Relaxed structures from a DFT study of an adlayer of CO on W(110)

They can include metastable forms and reference structures, such as a clean host or a free molecule. Learned potentials proposed many of the starting structures, and made any amorphous part.

A slab (COW64), relaxed in rev-vdW-DF2 with the first 32 atoms held:
66
Lattice="10.9878 0 0 -3.6626 10.3594 0 0 0 22.5" pbc="T T F"
W 0 0 6
W 2.747 0 6
W 5.494 0 6
W 8.241 0 6
W -0.916 2.59 6
W 1.831 2.59 6
W 4.578 2.59 6
W 7.325 2.59 6
W -1.831 5.18 6
W 0.916 5.18 6
W 3.663 5.18 6
W 6.41 5.18 6
W -2.747 7.769 6
W 0 7.769 6
W 2.747 7.769 6
W 5.494 7.769 6
W 0.916 1.295 8.243
W 3.663 1.295 8.243
W 6.41 1.295 8.243
W 9.156 1.295 8.243
W 0 3.885 8.243
W 2.747 3.885 8.243
W 5.494 3.885 8.243
W 8.241 3.885 8.243
W -0.916 6.475 8.243
W 1.831 6.475 8.243
W 4.578 6.475 8.243
W 7.325 6.475 8.243
W -1.831 9.064 8.243
W 0.916 9.064 8.243
W 3.663 9.064 8.243
W 6.41 9.064 8.243
W -0.001 0.001 10.485
W 2.74 0.005 10.491
W 5.494 0.001 10.493
W 1.824 2.593 10.488
W 4.575 2.591 10.491
W 7.314 2.574 10.473
W 10.06 2.6 10.501
W 0.911 5.189 10.499
W 3.664 5.179 10.485
W 6.423 5.171 10.501
W 9.154 5.176 10.482
W -2.737 7.769 10.499
W 0.015 7.79 10.454
W 2.754 7.765 10.491
W 5.499 7.764 10.488
W 4.58 10.357 10.491
W 6.4 1.282 12.648
W 9.156 1.289 12.65
W 5.489 3.882 12.65
W 0.903 9.046 12.64
W 0.91 1.303 12.661
W 3.656 1.29 12.654
W 0.047 3.873 12.662
W 2.745 3.883 12.657
W 8.221 3.857 12.742
W -0.932 6.452 12.73
W 1.841 6.469 12.658
W 4.587 6.472 12.661
W 7.299 6.515 12.663
W -1.84 9.071 12.658
W 3.66 9.057 12.654
W 6.409 9.063 12.658
C -1.759 5.28 14.116
O 8.635 4.439 14.85

A slab (COW64), relaxed in rev-vdW-DF2 with the first 32 atoms held:
66
Lattice="10.9878 0 0 -3.6626 10.3594 0 0 0 22.5" pbc="T T F"
W 0 0 6
W 2.747 0 6
W 5.494 0 6
W 8.241 0 6
W -0.916 2.59 6
W 1.831 2.59 6
W 4.578 2.59 6
W 7.325 2.59 6
W -1.831 5.18 6
W 0.916 5.18 6
W 3.663 5.18 6
W 6.41 5.18 6
W -2.747 7.769 6
W 0 7.769 6
W 2.747 7.769 6
W 5.494 7.769 6
W 0.916 1.295 8.243
W 3.663 1.295 8.243
W 6.41 1.295 8.243
W 9.156 1.295 8.243
W 0 3.885 8.243
W 2.747 3.885 8.243
W 5.494 3.885 8.243
W 8.241 3.885 8.243
W -0.916 6.475 8.243
W 1.831 6.475 8.243
W 4.578 6.475 8.243
W 7.325 6.475 8.243
W -1.831 9.064 8.243
W 0.916 9.064 8.243
W 3.663 9.064 8.243
W 6.41 9.064 8.243
W 5.517 0.023 10.446
W -0.912 2.587 10.49
W 1.828 2.587 10.488
W 4.572 2.596 10.492
W 7.328 2.594 10.494
W 0.907 5.185 10.497
W 3.654 5.183 10.492
W 6.404 5.181 10.493
W 9.155 5.166 10.48
W -2.743 7.77 10.505
W -0.004 7.764 10.483
W 2.744 7.777 10.494
W 5.49 7.771 10.482
W -3.653 10.351 10.495
W -0.903 10.353 10.503
W 4.587 10.358 10.486
W 3.661 1.312 12.65
W 6.407 1.286 12.635
W 7.288 6.462 12.634
W 0.922 1.269 12.659
W 9.158 1.293 12.654
W -0.009 3.896 12.66
W 2.734 3.894 12.662
W 5.487 3.877 12.658
W 8.235 3.876 12.654
W -0.912 6.439 12.701
W 1.853 6.455 12.678
W 4.554 6.47 12.662
W -1.912 9.07 12.722
W 0.922 9.081 12.686
W 3.673 9.053 12.659
W 6.375 9.053 12.665
C -0.192 8.161 14.025
O -1.255 7.699 14.587

A slab (COW64), relaxed in rev-vdW-DF2 with the first 32 atoms held:
66
Lattice="10.9878 0 0 -3.6626 10.3594 0 0 0 22.5" pbc="T T F"
W 0 0 6
W 2.747 0 6
W 5.494 0 6
W 8.241 0 6
W -0.916 2.59 6
W 1.831 2.59 6
W 4.578 2.59 6
W 7.325 2.59 6
W -1.831 5.18 6
W 0.916 5.18 6
W 3.663 5.18 6
W 6.41 5.18 6
W -2.747 7.769 6
W 0 7.769 6
W 2.747 7.769 6
W 5.494 7.769 6
W 0.916 1.295 8.243
W 3.663 1.295 8.243
W 6.41 1.295 8.243
W 9.156 1.295 8.243
W 0 3.885 8.243
W 2.747 3.885 8.243
W 5.494 3.885 8.243
W 8.241 3.885 8.243
W -0.916 6.475 8.243
W 1.831 6.475 8.243
W 4.578 6.475 8.243
W 7.325 6.475 8.243
W -1.831 9.064 8.243
W 0.916 9.064 8.243
W 3.663 9.064 8.243
W 6.41 9.064 8.243
W 2.746 0 10.485
W 5.489 0.002 10.486
W 10.977 0.007 10.496
W -0.915 2.604 10.474
W 1.836 2.586 10.493
W 4.58 2.589 10.489
W 7.334 2.584 10.499
W 0.916 5.18 10.492
W 3.662 5.18 10.494
W 6.411 5.178 10.489
W 9.153 5.184 10.487
W -2.748 7.77 10.485
W 0 7.77 10.49
W 2.746 7.769 10.492
W 5.499 7.766 10.493
W 4.565 10.354 10.474
W -0.009 3.9 12.641
W -1.831 9.064 12.649
W 3.645 9.068 12.641
W 0.94 1.297 12.65
W 3.671 1.294 12.66
W 6.403 1.298 12.664
W 9.152 1.298 12.742
W 2.751 3.885 12.657
W 5.491 3.887 12.659
W 8.235 3.89 12.664
W -0.916 6.476 12.656
W 1.833 6.473 12.662
W 4.58 6.471 12.657
W 7.329 6.467 12.66
W 6.416 9.04 12.65
W 0.914 9.064 12.656
C 9.941 0.73 14.518
O 10.319 0.456 15.595

A slab (COW64), relaxed in rev-vdW-DF2 with the first 32 atoms held:
66
Lattice="10.9878 0 0 -3.6626 10.3594 0 0 0 22.5" pbc="T T F"
W 0 0 6
W 2.747 0 6
W 5.494 0 6
W 8.241 0 6
W -0.916 2.59 6
W 1.831 2.59 6
W 4.578 2.59 6
W 7.325 2.59 6
W -1.831 5.18 6
W 0.916 5.18 6
W 3.663 5.18 6
W 6.41 5.18 6
W -2.747 7.769 6
W 0 7.769 6
W 2.747 7.769 6
W 5.494 7.769 6
W 0.916 1.295 8.243
W 3.663 1.295 8.243
W 6.41 1.295 8.243
W 9.156 1.295 8.243
W 0 3.885 8.243
W 2.747 3.885 8.243
W 5.494 3.885 8.243
W 8.241 3.885 8.243
W -0.916 6.475 8.243
W 1.831 6.475 8.243
W 4.578 6.475 8.243
W 7.325 6.475 8.243
W -1.831 9.064 8.243
W 0.916 9.064 8.243
W 3.663 9.064 8.243
W 6.41 9.064 8.243
W 2.735 0.01 10.501
W 5.487 0.003 10.488
W 8.238 0.001 10.491
W -0.902 2.582 10.501
W 1.828 2.586 10.483
W 4.574 2.599 10.499
W 7.327 2.589 10.485
W -1.826 5.174 10.488
W 0.926 5.179 10.499
W 3.677 5.2 10.454
W 6.417 5.175 10.491
W -2.745 7.767 10.491
W -0.001 7.771 10.485
W 2.74 7.775 10.491
W 5.494 7.77 10.493
W 7.314 10.343 10.473
W 9.151 1.292 12.65
W 4.566 6.457 12.64
W -1.832 9.059 12.65
W 6.4 9.051 12.648
W 0.896 1.267 12.742
W 3.709 1.283 12.662
W 6.408 1.294 12.657
W -0.026 3.925 12.663
W 2.731 3.862 12.729
W 5.503 3.879 12.658
W 8.25 3.882 12.661
W -0.916 6.473 12.657
W 1.822 6.481 12.658
W 7.323 6.466 12.654
W 0.91 9.072 12.661
W 3.656 9.06 12.654
C 1.904 2.689 14.116
O 1.309 1.849 14.85

A slab (COW64), relaxed in rev-vdW-DF2 with the first 32 atoms held:
66
Lattice="10.9878 0 0 -3.6626 10.3594 0 0 0 22.5" pbc="T T F"
W 0 0 6
W 2.747 0 6
W 5.494 0 6
W 8.241 0 6
W -0.916 2.59 6
W 1.831 2.59 6
W 4.578 2.59 6
W 7.325 2.59 6
W -1.831 5.18 6
W 0.916 5.18 6
W 3.663 5.18 6
W 6.41 5.18 6
W -2.747 7.769 6
W 0 7.769 6
W 2.747 7.769 6
W 5.494 7.769 6
W 0.916 1.295 8.243
W 3.663 1.295 8.243
W 6.41 1.295 8.243
W 9.156 1.295 8.243
W 0 3.885 8.243
W 2.747 3.885 8.243
W 5.494 3.885 8.243
W 8.241 3.885 8.243
W -0.916 6.475 8.243
W 1.831 6.475 8.243
W 4.578 6.475 8.243
W 7.325 6.475 8.243
W -1.831 9.064 8.243
W 0.916 9.064 8.243
W 3.663 9.064 8.243
W 6.41 9.064 8.243
W 2.746 -0.001 10.493
W 10.985 0.002 10.491
W 1.824 2.594 10.491
W 4.564 2.569 10.454
W 7.315 2.591 10.499
W 10.067 2.595 10.488
W 0.914 5.18 10.485
W 3.667 5.17 10.499
W 6.412 5.183 10.483
W 9.143 5.188 10.5
W -2.736 7.785 10.474
W 0.003 7.768 10.491
W 2.754 7.766 10.488
W 5.506 7.76 10.501
W 1.838 10.354 10.491
W 4.579 10.358 10.485
W 3.675 1.313 12.64
W -0.911 6.476 12.65
W -1.822 9.078 12.648
W 6.41 9.07 12.65
W 0.918 1.303 12.654
W 6.418 1.288 12.658
W 9.157 1.296 12.657
W 8.268 3.844 12.663
W -0.009 3.887 12.661
W 2.738 3.891 12.658
W 5.51 3.908 12.73
W 1.833 6.476 12.657
W 4.531 6.486 12.663
W 7.344 6.501 12.741
W 0.922 9.069 12.654
W 3.668 9.056 12.661
C 6.338 5.077 14.117
O 6.934 5.916 14.85

A slab (C4O4W64), relaxed in rev-vdW-DF2 with the first 32 atoms held:
72
Lattice="10.9878 0 0 -3.6626 10.3594 0 0 0 22.5" pbc="T T F"
W 0 0 6
W 2.747 0 6
W 5.494 0 6
W 8.241 0 6
W -0.916 2.59 6
W 1.831 2.59 6
W 4.578 2.59 6
W 7.325 2.59 6
W -1.831 5.18 6
W 0.916 5.18 6
W 3.663 5.18 6
W 6.41 5.18 6
W -2.747 7.769 6
W 0 7.769 6
W 2.747 7.769 6
W 5.494 7.769 6
W 0.916 1.295 8.243
W 3.663 1.295 8.243
W 6.41 1.295 8.243
W 9.156 1.295 8.243
W 0 3.885 8.243
W 2.747 3.885 8.243
W 5.494 3.885 8.243
W 8.241 3.885 8.243
W -0.916 6.475 8.243
W 1.831 6.475 8.243
W 4.578 6.475 8.243
W 7.325 6.475 8.243
W -1.831 9.064 8.243
W 0.916 9.064 8.243
W 3.663 9.064 8.243
W 6.41 9.064 8.243
W 0.011 0.005 10.503
W 2.751 0.027 10.46
W 1.811 2.602 10.5
W 4.586 2.577 10.5
W 7.322 2.591 10.485
W 10.052 2.585 10.482
W -1.825 5.191 10.492
W 0.919 5.193 10.472
W 3.659 5.166 10.472
W 6.403 5.168 10.492
W -2.744 7.768 10.485
W -0.007 7.782 10.5
W 2.767 7.758 10.5
W 5.514 7.774 10.482
W 1.827 10.332 10.46
W 4.567 10.355 10.503
W 3.649 1.28 12.634
W 2.733 3.884 12.648
W 1.844 6.475 12.648
W 0.929 9.079 12.634
W 0.898 1.298 12.677
W 6.427 1.311 12.731
W 9.183 1.26 12.656
W 0.012 3.908 12.743
W 5.447 3.865 12.654
W 8.24 3.895 12.716
W -0.869 6.494 12.653
W 4.566 6.45 12.743
W 7.326 6.464 12.715
W -1.848 9.048 12.731
W 3.68 9.06 12.677
W 6.383 9.099 12.656
C 7.163 2.546 14.118
C -2.581 7.811 14.118
C -0.376 4.521 14.644
C 4.966 5.806 14.631
O 7.737 3.41 14.835
O 7.836 6.945 14.835
O -0.557 4.849 15.745
O 5.152 5.461 15.727

A slab (C4O4W64), relaxed in rev-vdW-DF2 with the first 32 atoms held:
72
Lattice="10.9878 0 0 -3.6626 10.3594 0 0 0 22.5" pbc="T T F"
W 0 0 6
W 2.747 0 6
W 5.494 0 6
W 8.241 0 6
W -0.916 2.59 6
W 1.831 2.59 6
W 4.578 2.59 6
W 7.325 2.59 6
W -1.831 5.18 6
W 0.916 5.18 6
W 3.663 5.18 6
W 6.41 5.18 6
W -2.747 7.769 6
W 0 7.769 6
W 2.747 7.769 6
W 5.494 7.769 6
W 0.916 1.295 8.243
W 3.663 1.295 8.243
W 6.41 1.295 8.243
W 9.156 1.295 8.243
W 0 3.885 8.243
W 2.747 3.885 8.243
W 5.494 3.885 8.243
W 8.241 3.885 8.243
W -0.916 6.475 8.243
W 1.831 6.475 8.243
W 4.578 6.475 8.243
W 7.325 6.475 8.243
W -1.831 9.064 8.243
W 0.916 9.064 8.243
W 3.663 9.064 8.243
W 6.41 9.064 8.243
W 2.745 -0.001 10.507
W 5.49 0.007 10.478
W 8.231 0.014 10.514
W -0.906 2.576 10.493
W 1.851 2.613 10.456
W 4.583 2.566 10.487
W 7.329 2.607 10.493
W -1.832 5.187 10.516
W 0.912 5.176 10.484
W 3.678 5.183 10.505
W 6.405 5.177 10.479
W -0.003 7.744 10.467
W -2.737 7.784 10.47
W 2.756 7.787 10.463
W 5.508 7.761 10.487
W 7.315 10.358 10.481
W 2.761 3.844 12.646
W 8.253 3.854 12.636
W 3.647 9.008 12.621
W 0.904 1.316 12.701
W 3.607 1.293 12.66
W 6.387 1.309 12.741
W 9.079 1.304 12.699
W 0.007 3.872 12.697
W 5.453 3.856 12.741
W 7.267 6.445 12.739
W -0.981 6.514 12.706
W 1.842 6.457 12.696
W 4.559 6.496 12.659
W -1.832 9.007 12.657
W 6.405 9.042 12.701
W 0.916 9.102 12.721
C 10.776 0.4 14.038
C 0.702 5.596 14.047
C 6.514 5.236 14.128
C 1.696 10.274 14.124
O -0.368 5.117 14.577
O 6.049 10.291 14.59
O 5.966 0.775 14.829
O 5.895 4.381 14.831

A slab (C4O4W64), relaxed in rev-vdW-DF2 with the first 32 atoms held:
72
Lattice="10.9878 0 0 -3.6626 10.3594 0 0 0 22.5" pbc="T T F"
W 0 0 6
W 2.747 0 6
W 5.494 0 6
W 8.241 0 6
W -0.916 2.59 6
W 1.831 2.59 6
W 4.578 2.59 6
W 7.325 2.59 6
W -1.831 5.18 6
W 0.916 5.18 6
W 3.663 5.18 6
W 6.41 5.18 6
W -2.747 7.769 6
W 0 7.769 6
W 2.747 7.769 6
W 5.494 7.769 6
W 0.916 1.295 8.243
W 3.663 1.295 8.243
W 6.41 1.295 8.243
W 9.156 1.295 8.243
W 0 3.885 8.243
W 2.747 3.885 8.243
W 5.494 3.885 8.243
W 8.241 3.885 8.243
W -0.916 6.475 8.243
W 1.831 6.475 8.243
W 4.578 6.475 8.243
W 7.325 6.475 8.243
W -1.831 9.064 8.243
W 0.916 9.064 8.243
W 3.663 9.064 8.243
W 6.41 9.064 8.243
W 2.748 0.001 10.503
W 5.491 0.005 10.479
W 8.23 0.01 10.513
W 1.846 2.62 10.462
W 4.584 2.565 10.483
W 7.331 2.608 10.494
W 10.073 2.572 10.486
W -1.824 5.179 10.513
W 0.916 5.177 10.482
W 3.678 5.184 10.51
W 6.409 5.176 10.478
W -0.005 7.748 10.469
W -2.744 7.789 10.461
W 2.752 7.785 10.471
W 5.508 7.761 10.489
W 7.315 10.358 10.481
W 2.783 3.849 12.64
W 3.644 9.003 12.626
W 0.912 1.298 12.69
W 3.614 1.292 12.658
W 6.393 1.313 12.74
W 9.084 1.305 12.695
W -0.017 3.878 12.731
W 5.469 3.855 12.74
W 8.28 3.869 12.652
W 1.82 6.424 12.73
W -0.932 6.54 12.653
W 4.558 6.499 12.661
W 7.304 6.456 12.728
W -1.829 9.032 12.653
W 6.403 9.044 12.704
W 0.914 9.096 12.734
C 10.782 0.407 14.044
C 0.948 5.317 14.136
C 6.527 5.255 14.113
C 1.727 10.26 14.129
O 6.083 10.27 14.613
O 6.003 0.752 14.836
O 5.902 4.409 14.822
O 0.294 4.504 14.842

A slab (C4O4W64), relaxed in rev-vdW-DF2 with the first 32 atoms held:
72
Lattice="10.9878 0 0 -3.6626 10.3594 0 0 0 22.5" pbc="T T F"
W 0 0 6
W 2.747 0 6
W 5.494 0 6
W 8.241 0 6
W -0.916 2.59 6
W 1.831 2.59 6
W 4.578 2.59 6
W 7.325 2.59 6
W -1.831 5.18 6
W 0.916 5.18 6
W 3.663 5.18 6
W 6.41 5.18 6
W -2.747 7.769 6
W 0 7.769 6
W 2.747 7.769 6
W 5.494 7.769 6
W 0.916 1.295 8.243
W 3.663 1.295 8.243
W 6.41 1.295 8.243
W 9.156 1.295 8.243
W 0 3.885 8.243
W 2.747 3.885 8.243
W 5.494 3.885 8.243
W 8.241 3.885 8.243
W -0.916 6.475 8.243
W 1.831 6.475 8.243
W 4.578 6.475 8.243
W 7.325 6.475 8.243
W -1.831 9.064 8.243
W 0.916 9.064 8.243
W 3.663 9.064 8.243
W 6.41 9.064 8.243
W 5.507 0.004 10.431
W -1.82 5.187 10.443
W 3.66 5.175 10.417
W 2.748 0.008 10.514
W 8.248 0.002 10.511
W -0.902 2.59 10.512
W 1.831 2.584 10.476
W 4.588 2.589 10.511
W 7.33 2.586 10.475
W 0.916 5.184 10.508
W 6.41 5.177 10.509
W -0.01 7.769 10.476
W 2.745 7.772 10.507
W 5.49 7.777 10.473
W 8.223 7.783 10.512
W -3.661 10.354 10.462
W 3.7 1.312 12.644
W 9.194 1.294 12.649
W 7.297 6.435 12.63
W 0.909 1.258 12.742
W 6.395 1.252 12.719
W -0.022 3.945 12.675
W 2.73 3.88 12.715
W 5.479 3.901 12.664
W 8.223 3.854 12.723
W -0.938 6.434 12.693
W 1.826 6.466 12.676
W 4.554 6.472 12.717
W -1.916 9.065 12.699
W 0.906 9.067 12.681
W 3.621 9.056 12.658
W 6.375 9.083 12.746
C -0.22 8.177 14.027
C 1.87 2.732 14.101
C 7.357 2.715 14.113
C 5.381 7.638 14.11
O -1.308 7.726 14.554
O 1.23 1.905 14.821
O 6.741 1.875 14.828
O 5.967 8.501 14.83

A slab (C6O6W64), relaxed in rev-vdW-DF2 with the first 32 atoms held:
76
Lattice="10.9878 0 0 -3.6626 10.3594 0 0 0 22.5" pbc="T T F"
W 0 0 6
W 2.747 0 6
W 5.494 0 6
W 8.241 0 6
W -0.916 2.59 6
W 1.831 2.59 6
W 4.578 2.59 6
W 7.325 2.59 6
W -1.831 5.18 6
W 0.916 5.18 6
W 3.663 5.18 6
W 6.41 5.18 6
W -2.747 7.769 6
W 0 7.769 6
W 2.747 7.769 6
W 5.494 7.769 6
W 0.916 1.295 8.243
W 3.663 1.295 8.243
W 6.41 1.295 8.243
W 9.156 1.295 8.243
W 0 3.885 8.243
W 2.747 3.885 8.243
W 5.494 3.885 8.243
W 8.241 3.885 8.243
W -0.916 6.475 8.243
W 1.831 6.475 8.243
W 4.578 6.475 8.243
W 7.325 6.475 8.243
W -1.831 9.064 8.243
W 0.916 9.064 8.243
W 3.663 9.064 8.243
W 6.41 9.064 8.243
W 2.747 0.024 10.469
W 8.243 0.011 10.47
W 1.815 2.599 10.463
W 4.576 2.589 10.505
W 7.325 2.591 10.486
W 10.063 2.58 10.492
W -1.821 5.191 10.494
W 0.927 5.17 10.47
W 3.671 5.201 10.482
W 6.414 5.155 10.482
W -2.741 7.764 10.481
W 0.007 7.774 10.509
W 2.752 7.767 10.482
W 5.507 7.768 10.51
W -3.653 10.341 10.49
W 1.831 10.336 10.469
W 9.152 1.232 12.642
W 0.9 1.282 12.729
W 3.651 1.269 12.652
W 6.42 1.33 12.729
W -0.006 3.916 12.734
W 2.769 3.88 12.717
W 5.451 3.892 12.66
W 8.241 3.894 12.725
W 7.307 6.445 12.735
W -0.884 6.5 12.652
W 1.837 6.471 12.711
W 4.618 6.451 12.653
W -1.847 9.031 12.743
W 3.652 9.029 12.731
W 0.898 9.113 12.652
W 6.393 9.073 12.66
C 7.145 2.548 14.133
C -2.681 7.867 14.13
C 2.766 7.911 14.129
C -0.553 4.725 14.51
C 0.117 1.597 14.582
O 7.721 3.412 14.842
C 2.594 3.946 14.754
O 7.675 7.021 14.828
O 2.114 7.107 14.845
O -0.763 5.132 15.586
O -0.28 1.683 15.676
O 2.51 3.982 15.905

A slab (C6O6W64), relaxed in rev-vdW-DF2 with the first 32 atoms held:
76
Lattice="10.9878 0 0 -3.6626 10.3594 0 0 0 22.5" pbc="T T F"
W 0 0 6
W 2.747 0 6
W 5.494 0 6
W 8.241 0 6
W -0.916 2.59 6
W 1.831 2.59 6
W 4.578 2.59 6
W 7.325 2.59 6
W -1.831 5.18 6
W 0.916 5.18 6
W 3.663 5.18 6
W 6.41 5.18 6
W -2.747 7.769 6
W 0 7.769 6
W 2.747 7.769 6
W 5.494 7.769 6
W 0.916 1.295 8.243
W 3.663 1.295 8.243
W 6.41 1.295 8.243
W 9.156 1.295 8.243
W 0 3.885 8.243
W 2.747 3.885 8.243
W 5.494 3.885 8.243
W 8.241 3.885 8.243
W -0.916 6.475 8.243
W 1.831 6.475 8.243
W 4.578 6.475 8.243
W 7.325 6.475 8.243
W -1.831 9.064 8.243
W 0.916 9.064 8.243
W 3.663 9.064 8.243
W 6.41 9.064 8.243
W 2.748 0.024 10.465
W 8.243 0.012 10.468
W 1.809 2.602 10.459
W 4.574 2.589 10.509
W 7.324 2.592 10.485
W 10.062 2.58 10.494
W -1.82 5.191 10.495
W 0.925 5.17 10.469
W 3.67 5.203 10.482
W 6.413 5.156 10.483
W -2.742 7.765 10.485
W 0.007 7.774 10.511
W 2.751 7.766 10.483
W 5.507 7.769 10.513
W 1.831 10.336 10.468
W 7.326 10.343 10.485
W 3.66 1.271 12.646
W 9.169 1.242 12.652
W 0.891 1.3 12.72
W 6.423 1.331 12.723
W 2.76 3.9 12.712
W 5.452 3.894 12.66
W 8.242 3.893 12.728
W 7.308 6.446 12.731
W -0.872 6.483 12.652
W 1.835 6.47 12.721
W 4.624 6.458 12.657
W -1.847 9.025 12.732
W 3.654 9.031 12.732
W 0.897 9.118 12.651
W 6.386 9.092 12.667
W -0.011 3.906 12.751
C 7.146 2.544 14.131
C -2.62 7.828 14.123
C 2.746 7.931 14.127
C -0.52 4.633 14.579
C 1.253 1.06 14.717
O 7.718 3.408 14.843
C 2.704 3.991 14.753
O 7.757 6.98 14.834
O 2.084 7.128 14.84
O -0.718 5.013 15.663
O 1.427 0.966 15.858
O 2.677 4.046 15.907

A slab (C6O6W64), relaxed in rev-vdW-DF2 with the first 32 atoms held:
76
Lattice="10.9878 0 0 -3.6626 10.3594 0 0 0 22.5" pbc="T T F"
W 0 0 6
W 2.747 0 6
W 5.494 0 6
W 8.241 0 6
W -0.916 2.59 6
W 1.831 2.59 6
W 4.578 2.59 6
W 7.325 2.59 6
W -1.831 5.18 6
W 0.916 5.18 6
W 3.663 5.18 6
W 6.41 5.18 6
W -2.747 7.769 6
W 0 7.769 6
W 2.747 7.769 6
W 5.494 7.769 6
W 0.916 1.295 8.243
W 3.663 1.295 8.243
W 6.41 1.295 8.243
W 9.156 1.295 8.243
W 0 3.885 8.243
W 2.747 3.885 8.243
W 5.494 3.885 8.243
W 8.241 3.885 8.243
W -0.916 6.475 8.243
W 1.831 6.475 8.243
W 4.578 6.475 8.243
W 7.325 6.475 8.243
W -1.831 9.064 8.243
W 0.916 9.064 8.243
W 3.663 9.064 8.243
W 6.41 9.064 8.243
W 0.907 5.185 10.444
W 2.748 0.029 10.469
W 8.242 0.018 10.468
W 1.817 2.615 10.483
W 4.588 2.575 10.499
W 7.321 2.595 10.488
W 10.057 2.58 10.495
W -1.824 5.191 10.491
W 3.643 5.182 10.492
W 6.396 5.169 10.502
W -2.742 7.765 10.484
W 0.006 7.771 10.509
W 2.767 7.756 10.494
W 5.507 7.788 10.494
W 1.834 10.334 10.466
W -3.658 10.353 10.49
W 3.664 1.285 12.645
W 2.722 3.897 12.632
W 0.909 9.119 12.643
W 9.163 1.237 12.65
W 6.427 1.318 12.733
W -0.017 3.892 12.719
W 5.447 3.858 12.661
W 8.245 3.899 12.737
W 1.807 6.448 12.727
W -0.878 6.459 12.652
W 7.324 6.456 12.73
W -1.846 9.017 12.724
W 3.653 9.032 12.735
W 6.379 9.094 12.65
W 0.906 1.295 12.753
W 4.61 6.443 12.763
C 7.234 2.489 14.13
C -2.468 7.747 14.124
C 2.742 7.915 14.118
C 5.159 5.634 14.534
C 1.704 0.837 14.564
O 7.861 3.333 14.83
C 0.025 3.79 14.763
O 7.985 6.862 14.839
O 2.021 7.159 14.828
O 5.38 5.213 15.603
O 2.082 0.686 15.66
O 0.042 3.747 15.917

A slab (C6O6W64), relaxed in rev-vdW-DF2 with the first 32 atoms held:
76
Lattice="10.9878 0 0 -3.6626 10.3594 0 0 0 22.5" pbc="T T F"
W 0 0 6
W 2.747 0 6
W 5.494 0 6
W 8.241 0 6
W -0.916 2.59 6
W 1.831 2.59 6
W 4.578 2.59 6
W 7.325 2.59 6
W -1.831 5.18 6
W 0.916 5.18 6
W 3.663 5.18 6
W 6.41 5.18 6
W -2.747 7.769 6
W 0 7.769 6
W 2.747 7.769 6
W 5.494 7.769 6
W 0.916 1.295 8.243
W 3.663 1.295 8.243
W 6.41 1.295 8.243
W 9.156 1.295 8.243
W 0 3.885 8.243
W 2.747 3.885 8.243
W 5.494 3.885 8.243
W 8.241 3.885 8.243
W -0.916 6.475 8.243
W 1.831 6.475 8.243
W 4.578 6.475 8.243
W 7.325 6.475 8.243
W -1.831 9.064 8.243
W 0.916 9.064 8.243
W 3.663 9.064 8.243
W 6.41 9.064 8.243
W 0.029 0.004 10.489
W 2.765 0.014 10.459
W 8.261 0.009 10.481
W 1.803 2.595 10.484
W 4.569 2.589 10.505
W 7.322 2.593 10.481
W 10.04 2.598 10.479
W -1.825 5.195 10.495
W 0.922 5.176 10.464
W 3.655 5.203 10.489
W 6.413 5.151 10.485
W 0.006 7.772 10.51
W 2.748 7.772 10.482
W 5.504 7.755 10.499
W 8.23 7.777 10.492
W 1.831 10.335 10.47
W 0.899 1.288 12.629
W 3.643 1.262 12.644
W 9.152 1.263 12.636
W 4.619 6.456 12.64
W 6.431 1.333 12.719
W -0.029 3.892 12.717
W 2.751 3.889 12.734
W 5.466 3.895 12.655
W 8.243 3.897 12.746
W 7.299 6.444 12.739
W -0.88 6.473 12.662
W 1.8 6.46 12.731
W -1.83 9.034 12.727
W 3.633 9.005 12.736
W 0.901 9.115 12.656
W 6.402 9.103 12.772
C 7.208 2.499 14.139
C -2.602 7.822 14.116
C 2.696 7.936 14.127
C 3.563 3.201 14.455
C 5.723 9.703 14.582
C 0.313 3.584 14.706
O 7.889 6.896 14.821
O 2.065 7.112 14.844
O 7.815 3.345 14.851
O 3.917 2.869 15.526
O 5.44 10.021 15.669
O 0.452 3.416 15.843

A slab (C8O8W64), relaxed in rev-vdW-DF2 with the first 32 atoms held:
80
Lattice="10.9878 0 0 -3.6626 10.3594 0 0 0 22.5" pbc="T T F"
W 0 0 6
W 2.747 0 6
W 5.494 0 6
W 8.241 0 6
W -0.916 2.59 6
W 1.831 2.59 6
W 4.578 2.59 6
W 7.325 2.59 6
W -1.831 5.18 6
W 0.916 5.18 6
W 3.663 5.18 6
W 6.41 5.18 6
W -2.747 7.769 6
W 0 7.769 6
W 2.747 7.769 6
W 5.494 7.769 6
W 0.916 1.295 8.243
W 3.663 1.295 8.243
W 6.41 1.295 8.243
W 9.156 1.295 8.243
W 0 3.885 8.243
W 2.747 3.885 8.243
W 5.494 3.885 8.243
W 8.241 3.885 8.243
W -0.916 6.475 8.243
W 1.831 6.475 8.243
W 4.578 6.475 8.243
W 7.325 6.475 8.243
W -1.831 9.064 8.243
W 0.916 9.064 8.243
W 3.663 9.064 8.243
W 6.41 9.064 8.243
W 2.751 0.026 10.466
W 8.258 0.009 10.48
W 1.812 2.604 10.461
W 4.578 2.586 10.508
W 7.324 2.592 10.483
W 10.061 2.583 10.492
W -1.823 5.189 10.492
W 0.925 5.171 10.466
W 3.656 5.189 10.466
W 6.403 5.168 10.496
W 0.002 7.773 10.508
W 2.767 7.754 10.497
W 5.506 7.771 10.477
W 8.23 7.778 10.496
W 1.834 10.332 10.469
W -3.645 10.357 10.466
W 3.666 1.274 12.646
W -0.877 6.469 12.647
W 0.905 1.294 12.704
W 6.432 1.322 12.726
W 9.167 1.266 12.652
W -0.01 3.899 12.746
W 2.738 3.895 12.707
W 5.464 3.862 12.658
W 8.238 3.886 12.722
W 4.618 6.439 12.743
W 1.822 6.458 12.725
W 7.321 6.458 12.732
W -1.835 9.025 12.732
W 3.629 9.023 12.73
W 0.885 9.117 12.653
W 6.387 9.091 12.737
C 7.164 2.528 14.139
C -2.507 7.774 14.133
C 2.657 7.981 14.124
C -0.471 4.506 14.634
C 5.146 5.868 14.622
C 5.767 9.516 14.628
C 1.175 1.049 14.72
O 7.751 3.384 14.848
C 2.673 3.903 14.754
O 7.999 6.84 14.825
O 1.922 7.242 14.831
O -0.641 4.817 15.739
O 5.365 5.589 15.728
O 5.513 9.737 15.74
O 1.294 0.95 15.866
O 2.643 3.921 15.908
